Relaxed point defects in Sc2O3 (R-3c)

Each is one defect in a periodic cell, named by the atoms that it adds and removes. Nearby atoms may have rearranged, and its site needn't be the most stable one. Unless it was free, the lattice is the bulk crystal's, which may come from another functional.

One interstitial Be atom (BeO48Sc32), relaxed in r2SCAN with the lattice free:
81
Lattice="-5.3193 -9.2679 0.0317 -10.6571 0.0107 0.0271 -5.3014 -3.0672 -9.5246" pbc="T T T"
Sc -15.942 -9.266 -9.18
Sc -10.629 -9.249 -9.204
Sc -13.321 -4.606 -9.232
Sc -7.979 -4.624 -9.247
O -12.273 -6.197 -8.42
O -9.825 -4.787 -8.371
O -12.516 -2.894 -8.369
O -7.162 -2.919 -8.377
O -14.889 -10.822 -8.347
O -9.546 -10.779 -8.313
O -17.82 -9.38 -8.312
O -12.5 -9.401 -8.329
O -9.841 -7.552 -8.345
O -6.96 -6.121 -8.274
O -15.193 -7.594 -8.224
O -15.132 -4.728 -8.25
Sc -7.979 -7.696 -7.452
Sc -10.669 -3.14 -7.506
Sc -5.306 -3.048 -7.458
Sc -13.317 -7.687 -7.438
Sc -13.276 -10.744 -6.865
Sc -18.602 -10.781 -6.795
Sc -10.655 -6.184 -6.846
Sc -15.963 -6.089 -6.765
O -11.495 -4.515 -6.151
O -9.077 -2.983 -5.956
O -16.648 -10.924 -5.939
O -11.442 -10.946 -5.947
O -14.108 -9.09 -5.929
O -8.76 -9.106 -5.94
O -11.705 -7.724 -5.947
O -17.074 -7.642 -5.904
O -14.073 -6.293 -5.912
O -8.812 -6.311 -5.92
O -6.174 -4.419 -5.933
O -14.351 -3.036 -5.923
Sc -10.643 -9.273 -5.073
Sc -16.001 -9.101 -5.074
Sc -13.176 -4.557 -5.077
Be -10.161 -2.277 -5.1
Sc -8.068 -4.585 -5.042
Sc -5.322 -3.125 -4.464
Sc -13.291 -7.672 -4.445
Sc -8.005 -7.684 -4.436
O -9.844 -1.503 -3.765
O -12.237 -9.234 -3.557
O -6.902 -9.249 -3.586
O -15.168 -7.877 -3.554
O -12.495 -5.991 -3.568
O -7.192 -6.005 -3.559
O -4.268 -4.649 -3.576
O -7.194 -3.241 -3.568
O -4.574 -1.388 -3.589
O -9.838 -7.905 -3.547
O -9.561 -4.687 -3.483
O -12.579 -3.218 -3.498
Sc -2.724 -1.515 -2.754
Sc -10.654 -6.238 -2.68
Sc -5.322 -6.175 -2.709
Sc -10.683 -3.145 -2.668
Sc -7.937 -1.528 -2.73
Sc -13.378 -4.632 -2.051
Sc -10.663 -9.269 -2.042
Sc -16.001 -9.213 -2.042
Sc -7.965 -4.668 -2.038
O -11.423 -4.709 -1.272
O -8.924 -2.921 -1.32
O -11.651 -1.626 -1.314
O -14.125 -9.431 -1.2
O -8.776 -9.437 -1.2
O -11.458 -7.568 -1.171
O -6.126 -7.574 -1.187
O -14.397 -6.198 -1.171
O -6.097 -4.81 -1.199
O -3.472 -2.925 -1.199
O -6.408 -1.545 -1.211
O -9.058 -6.182 -1.144
Sc -13.328 -7.723 -0.291
Sc -7.996 -7.74 -0.31
Sc -5.336 -3.099 -0.329
Sc -10.672 -3.101 -0.039
